Relaxed crystal structures

Ga2AlF7 (Cmcm), relaxed in r2SCAN+rVV10:
{"group": "Cmcm", "cell": {"a": 5.188, "b": 17.017, "c": 5.218}, "sites": [["Ga", "4c", 0, 0.3944, 0.25], ["Al", "4c", 0, 0.0867, 0.25], ["Ga", "4c", 0, 0.7487, 0.25], ["F", "4c", 0, 0.2827, 0.25], ["F", "4c", 0, 0.4967, 0.25], ["F", "4c", 0, -0.0102, 0.25], ["F", "16h", 0.265, 0.3772, 0.5188]]}

NaGaAlF7 (Cmcm), no spin, relaxed in r2SCAN+rVV10:
{"group": "Cmcm", "cell": {"a": 5.277, "b": 14.543, "c": 5.269}, "sites": [["Ga", "4c", 0, 0.39, 0.25], ["Al", "4c", 0, 0.116, 0.25], ["Na", "4c", 0, 0.75, 0.25], ["F", "4c", 0, 0.2501, 0.25], ["F", "4c", 0, 0.5092, 0.25], ["F", "4c", 0, 0.0018, 0.25], ["F", "16h", 0.256, 0.3609, 0.5041]]}

Ga5Al3F22 (P1), relaxed in r2SCAN+rVV10:
{"group": "P1", "cell": {"a": 7.012, "b": 7.01, "c": 7.091, "alpha": 87.12, "beta": 87.31, "gamma": 87.38}, "sites": [["Ga", "1a", 0.012, 0.988, 0.081], ["Ga", "1a", 0.0112, 0.9889, 0.4116], ["Ga", "1a", 0.4924, 0.0091, -0.0066], ["Ga", "1a", -0.0112, 0.5068, -0.0073], ["Ga", "1a", 0.4884, 0.5095, -0.0048], ["Al", "1a", 0.492, 0.0088, 0.4976], ["Al", "1a", -0.0102, 0.5059, 0.4968], ["Al", "1a", 0.4897, 0.5089, 0.4955], ["F", "1a", 0.2341, 0.0715, 0.9405], ["F", "1a", 0.9205, 0.2535, 0.0369], ["F", "1a", 0.7473, 0.9424, 0.0389], ["F", "1a", 0.5574, 0.2598, 0.9307], ["F", "1a", 0.4419, 0.0671, 0.2512], ["F", "1a", 0.2395, 0.4363, 0.0582], ["F", "1a", 0.0551, 0.7631, 0.9403], ["F", "1a", 0.9379, 0.5646, 0.2511], ["F", "1a", 0.7376, 0.5809, 0.9341], ["F", "1a", 0.4176, 0.7597, 0.0608], ["F", "1a", 0.5495, 0.4563, 0.2513], ["F", "1a", 0.2408, 0.9643, 0.5458], ["F", "1a", 0.0338, 0.2586, 0.4526], ["F", "1a", 0.7405, 0.0545, 0.458], ["F", "1a", 0.4462, 0.2585, 0.5475], ["F", "1a", 0.5374, 0.9462, 0.7405], ["F", "1a", 0.2408, 0.5521, 0.4405], ["F", "1a", 0.9486, 0.7558, 0.5469], ["F", "1a", 0.045, 0.453, 0.7387], ["F", "1a", 0.7385, 0.4672, 0.5486], ["F", "1a", 0.5336, 0.7596, 0.442], ["F", "1a", 0.4289, 0.5622, 0.7389]]}

GaAlS3 (P-3m1), relaxed in r2SCAN+rVV10:
{"group": "P-3m1", "cell": {"a": 3.568, "c": 18.083}, "sites": [["S", "2d", "1/3", "2/3", 0.0884], ["Al", "2c", 0, 0, 0.1492], ["S", "2d", "2/3", "1/3", 0.232], ["Ga", "2d", "2/3", "1/3", 0.3531], ["S", "2d", "1/3", "2/3", 0.4111]]}

Ga2AlS4 (P63/mmc), relaxed in r2SCAN+rVV10:
{"group": "P6_3/mmc", "cell": {"a": 3.571, "c": 51.723}, "sites": [["S", "4f", "1/3", "2/3", 0.0309], ["Al", "4e", 0, 0, 0.0521], ["S", "4f", "2/3", "1/3", 0.081], ["Ga", "4f", "2/3", "1/3", 0.1234], ["S", "4f", "1/3", "2/3", 0.1437], ["S", "4f", "2/3", "1/3", 0.2057], ["Ga", "4f", "1/3", "2/3", 0.2264]]}

Ga2AlS4 (P63/mmc), no spin, relaxed in r2SCAN+rVV10:
{"group": "P6_3/mmc", "cell": {"a": 3.572, "c": 51.639}, "sites": [["S", "4f", "1/3", "2/3", 0.0309], ["Al", "4e", 0, 0, 0.0521], ["S", "4f", "2/3", "1/3", 0.0811], ["Ga", "4f", "2/3", "1/3", 0.1236], ["S", "4e", 0, 0, 0.1439], ["S", "4f", "2/3", "1/3", 0.2056], ["Ga", "4f", "1/3", "2/3", 0.2264]]}

Ga2S3 (P-3m1), no spin, relaxed in r2SCAN+rVV10:
{"group": "P-3m1", "cell": {"a": 3.596, "c": 18.107}, "sites": [["S", "2d", "1/3", "2/3", 0.086], ["Ga", "2c", 0, 0, 0.1482], ["S", "2d", "2/3", "1/3", 0.2334], ["Ga", "2d", "2/3", "1/3", 0.3542], ["S", "2d", "1/3", "2/3", 0.4115]]}

GaAl2S4 (P63/mmc), no spin, relaxed in r2SCAN+rVV10:
{"group": "P6_3/mmc", "cell": {"a": 3.568, "c": 51.711}, "sites": [["S", "4f", "1/3", "2/3", 0.031], ["Al", "4e", 0, 0, 0.0521], ["S", "4f", "2/3", "1/3", 0.0815], ["Al", "4f", "2/3", "1/3", 0.1234], ["S", "4f", "1/3", "2/3", 0.143], ["S", "4f", "2/3", "1/3", 0.2056], ["Ga", "4f", "1/3", "2/3", 0.2264]]}

Ga2AlS4 (P-3m1), relaxed in r2SCAN+rVV10:
{"group": "P-3m1", "cell": {"a": 3.574, "c": 25.846}, "sites": [["S", "2d", "2/3", "1/3", 0.0626], ["Al", "2d", "1/3", "2/3", 0.105], ["S", "2c", 0, 0, 0.1629], ["Ga", "2c", 0, 0, 0.2477], ["S", "2d", "2/3", "1/3", 0.2882], ["S", "2d", "1/3", "2/3", 0.4114], ["Ga", "2c", 0, 0, 0.4529]]}

Ga2AlS4 (R-3m), no spin, relaxed in r2SCAN+rVV10:
{"group": "R-3m", "cell": {"a": 3.574, "c": 77.488}, "sites": [["S", "6c", 0, 0, 0.3539], ["Al", "6c", 0, 0, 0.0348], ["S", "6c", 0, 0, 0.7207], ["Ga", "6c", 0, 0, 0.749], ["S", "6c", 0, 0, 0.4292], ["S", "6c", 0, 0, 0.8038], ["Ga", "6c", 0, 0, 0.4843]]}

Ga2AlS4 (R-3m), relaxed in r2SCAN+rVV10:
{"group": "R-3m", "cell": {"a": 3.574, "c": 77.499}, "sites": [["S", "6c", 0, 0, 0.354], ["Al", "6c", 0, 0, 0.0348], ["S", "6c", 0, 0, 0.7207], ["Ga", "6c", 0, 0, 0.749], ["S", "6c", 0, 0, 0.4292], ["S", "6c", 0, 0, 0.8038], ["Ga", "6c", 0, 0, 0.4843]]}
